Relaxed surfaces of ZrHf2C2 (C2/m)

Miller indices refer to the conventional cell with roughly a = 5.7 Å, b = 9.8 Å, c = 5.7 Å, beta = 109.5°. A slab's termination, or an adsorbate's site, needn't be the most stable one. Unless it was free, the lattice is the bulk crystal's, which may come from another functional.

A (10-1) slab (16 C, 16 Hf and 8 Zr atoms), relaxed in RPBE:
40
Lattice="6.6006 0 0 0 9.9302 0 0 0 22.3155" pbc="T T F"
C 4.934 1.662 7.603
Hf 3.374 3.395 7.641
C 1.705 4.965 7.584
C 4.961 4.965 7.579
Hf 3.374 6.535 7.641
C 4.934 8.268 7.603
Zr 3.36 0 7.721
Zr 6.48 0 7.659
Hf 6.568 3.376 7.767
Hf 6.568 6.554 7.767
C 3.295 0 9.937
C 6.589 0 9.947
Hf 4.978 1.605 9.912
Hf 4.978 8.325 9.912
Hf 1.594 1.594 10.044
C 0.002 3.3 9.981
Zr 1.603 4.965 9.988
C 0.002 6.63 9.981
Hf 1.594 8.336 10.044
Zr 5.012 4.965 10.058
Zr 0.046 0 12.327
Zr 3.238 0 12.257
C 1.648 1.665 12.334
Hf 0.055 3.371 12.271
Hf 0.055 6.559 12.271
C 1.648 8.265 12.334
Hf 3.272 3.36 12.404
C 1.661 4.965 12.369
C 4.955 4.965 12.379
Hf 3.272 6.57 12.404
Hf 1.682 1.589 14.548
Hf 1.682 8.341 14.548
Zr 4.89 4.965 14.595
C 3.289 0 14.737
C 6.545 0 14.732
Hf 4.876 1.57 14.674
C 3.316 3.303 14.712
Zr 1.77 4.965 14.656
C 3.316 6.627 14.712
Hf 4.876 8.36 14.674

A (10-1) slab with CO added as an adsorbate (17 C, 16 Hf, 1 O and 8 Zr atoms), relaxed in RPBE with the first 20 atoms held:
42
Lattice="6.6006 0 0 0 9.9302 0 0 0 22.3155" pbc="T T F"
C 1.705 4.965 6.334
C 4.961 4.965 6.329
Zr 6.48 0 6.409
C 4.934 1.662 6.353
Hf 3.374 3.395 6.391
Hf 3.374 6.535 6.391
C 4.934 8.268 6.353
Zr 3.36 0 6.471
Hf 6.568 3.376 6.517
Hf 6.568 6.554 6.517
C 3.295 0 8.687
C 6.589 0 8.697
Hf 4.978 1.605 8.662
C 0.002 3.3 8.731
Zr 1.603 4.965 8.738
C 0.002 6.63 8.731
Hf 4.978 8.325 8.662
Hf 1.594 1.594 8.794
Zr 5.012 4.965 8.808
Hf 1.594 8.336 8.794
Zr 3.231 0 11.004
Hf 0.055 3.371 11.019
C 1.651 1.668 11.087
C 1.665 4.964 11.121
C 4.939 4.966 11.128
Hf 0.049 6.556 11.063
Hf 3.263 6.58 11.124
C 1.651 8.255 11.087
Zr 0.043 9.928 11.08
Hf 3.269 3.367 11.192
Hf 1.689 1.583 13.303
Hf 1.663 8.321 13.304
Hf 4.862 1.546 13.444
Zr 4.916 5.04 13.401
Zr 1.714 5.051 13.446
C 3.316 6.65 13.401
Hf 4.947 8.31 13.403
C 3.288 0.036 13.484
C 6.55 0.063 13.452
C 3.307 3.299 13.457
C 6.596 6.726 13.686
O 0.016 5.57 14.631

A (10-1) slab with CO added as an adsorbate (17 C, 16 Hf, 1 O and 8 Zr atoms), relaxed in RPBE with the first 20 atoms held:
42
Lattice="6.6006 0 0 0 9.9302 0 0 0 22.3155" pbc="T T F"
C 1.705 4.965 6.334
C 4.961 4.965 6.329
Zr 6.48 0 6.409
C 4.934 1.662 6.353
Hf 3.374 3.395 6.391
Hf 3.374 6.535 6.391
C 4.934 8.268 6.353
Zr 3.36 0 6.471
Hf 6.568 3.376 6.517
Hf 6.568 6.554 6.517
C 3.295 0 8.687
C 6.589 0 8.697
Hf 4.978 1.605 8.662
C 0.002 3.3 8.731
Zr 1.603 4.965 8.738
C 0.002 6.63 8.731
Hf 4.978 8.325 8.662
Hf 1.594 1.594 8.794
Zr 5.012 4.965 8.808
Hf 1.594 8.336 8.794
Zr 3.249 0.009 11.004
Hf 0.053 6.566 11.018
C 1.642 1.664 11.08
Hf 0.021 3.366 11.064
Hf 3.268 3.354 11.125
C 1.649 4.963 11.116
C 4.945 4.982 11.132
C 1.664 8.273 11.095
Zr 0.053 9.917 11.072
Hf 3.274 6.558 11.194
Hf 1.678 1.618 13.281
Hf 1.719 8.358 13.317
C 3.254 3.294 13.354
Zr 1.738 4.899 13.377
Zr 4.888 4.892 13.408
Hf 4.95 1.647 13.509
C 3.338 6.669 13.472
Hf 4.892 8.377 13.452
C 3.325 9.911 13.484
C 6.564 9.899 13.455
C 0.102 3.299 13.642
O 5.706 3.258 14.697

A (131) slab (16 C, 16 Hf and 8 Zr atoms), relaxed in RPBE:
40
Lattice="7.4017 0 0 3.0397 8.9857 0 0 0 22.1478" pbc="T T F"
C 3.075 8.973 7.538
C 2.95 1.471 7.552
C 5.967 2.983 7.555
C 4.516 6.021 7.572
Zr 5.222 8.3 7.588
Hf 5.224 0.85 7.7
Hf 0.743 2.108 7.68
Zr 3.769 3.688 7.651
Hf 6.598 5.143 7.678
Hf 2.433 6.824 7.672
C 5.195 0.748 9.919
Hf 3.076 1.561 9.909
Zr 5.913 3.029 9.908
C 3.719 3.738 9.908
C 6.709 5.235 9.877
Hf 4.488 5.883 9.874
C 2.32 6.747 9.886
Zr 7.511 7.451 9.936
Hf 1.558 4.6 9.958
Hf 10.36 8.926 9.969
Hf 5.156 0.639 12.19
C 2.995 1.501 12.239
Zr 0.801 2.211 12.24
Hf 3.638 3.679 12.239
C 1.519 4.491 12.228
Hf 6.796 5.299 12.178
Zr 9.644 6.774 12.211
C 0.005 0.004 12.271
C 7.434 7.478 12.262
Hf 5.265 8.342 12.274
Hf 1.49 4.39 14.448
Hf 0.116 0.096 14.47
Zr 2.945 1.552 14.497
Hf 5.972 3.131 14.468
Hf 7.321 7.401 14.476
C 8.149 2.257 14.593
C 3.764 3.768 14.596
C 6.679 5.252 14.61
Zr 4.532 5.925 14.56
C 5.238 8.204 14.576

A (131) slab with CO added as an adsorbate (17 C, 16 Hf, 1 O and 8 Zr atoms), relaxed in RPBE with the first 20 atoms held:
42
Lattice="7.4017 0 0 3.0397 8.9857 0 0 0 22.1478" pbc="T T F"
C 2.95 1.471 6.302
C 5.967 2.983 6.305
C 4.516 6.021 6.322
Zr 5.222 8.3 6.338
C 3.075 8.973 6.288
Hf 5.224 0.85 6.45
Hf 0.743 2.108 6.43
Zr 3.769 3.688 6.401
Hf 6.598 5.143 6.428
Hf 2.433 6.824 6.422
C 6.709 5.235 8.627
Hf 4.488 5.883 8.624
C 2.32 6.747 8.636
C 5.195 0.748 8.669
Hf 3.076 1.561 8.659
Zr 5.913 3.029 8.658
C 3.719 3.738 8.658
Hf 1.558 4.6 8.708
Zr 7.511 7.451 8.686
Hf 10.36 8.926 8.719
Hf 5.159 0.646 10.925
Hf 6.794 5.297 10.925
C 0.016 0.003 11.017
C 2.983 1.499 11.014
Zr 0.787 2.214 11.026
Hf 3.642 3.682 10.989
C 8.919 4.498 10.983
Zr 9.643 6.781 10.993
C 7.438 7.483 11.009
Hf 5.286 8.347 11.037
Hf 1.535 4.478 13.202
Zr 2.903 1.558 13.276
Hf 6.013 3.165 13.268
C 3.808 3.727 13.308
C 6.707 5.227 13.338
Zr 4.461 5.958 13.314
Hf 7.388 7.349 13.274
C 5.263 8.227 13.314
Hf 3.119 8.952 13.265
C 8.155 2.239 13.351
C 2.304 6.687 13.581
O 9.129 7.777 14.442

A (131) slab with CO added as an adsorbate (17 C, 16 Hf, 1 O and 8 Zr atoms), relaxed in RPBE with the first 20 atoms held:
42
Lattice="7.4017 0 0 3.0397 8.9857 0 0 0 22.1478" pbc="T T F"
C 2.95 1.471 6.302
C 5.967 2.983 6.305
C 4.516 6.021 6.322
Zr 5.222 8.3 6.338
C 3.075 8.973 6.288
Hf 5.224 0.85 6.45
Hf 0.743 2.108 6.43
Zr 3.769 3.688 6.401
Hf 6.598 5.143 6.428
Hf 2.433 6.824 6.422
C 6.709 5.235 8.627
Hf 4.488 5.883 8.624
C 2.32 6.747 8.636
C 5.195 0.748 8.669
Hf 3.076 1.561 8.659
Zr 5.913 3.029 8.658
C 3.719 3.738 8.658
Hf 1.558 4.6 8.708
Zr 7.511 7.451 8.686
Hf 10.36 8.926 8.719
Hf 6.795 5.311 10.938
Zr 9.652 6.771 10.942
C 0.016 0.011 11.009
Hf 5.167 0.638 10.98
C 2.99 1.493 10.997
Zr 0.821 2.219 10.971
Hf 3.654 3.687 10.988
C 8.916 4.492 10.987
C 7.446 7.486 11.016
Hf 5.261 8.331 11.036
Hf 5.922 3.016 13.215
Hf 8.863 4.38 13.196
Hf 0.058 0.145 13.256
Zr 2.993 1.541 13.253
C 8.136 2.286 13.29
C 3.737 3.805 13.312
Hf 7.382 7.507 13.268
C 5.231 8.193 13.308
C 6.7 5.264 13.381
Zr 4.611 5.912 13.384
C 5.2 0.828 13.52
O 8.733 8.715 14.425
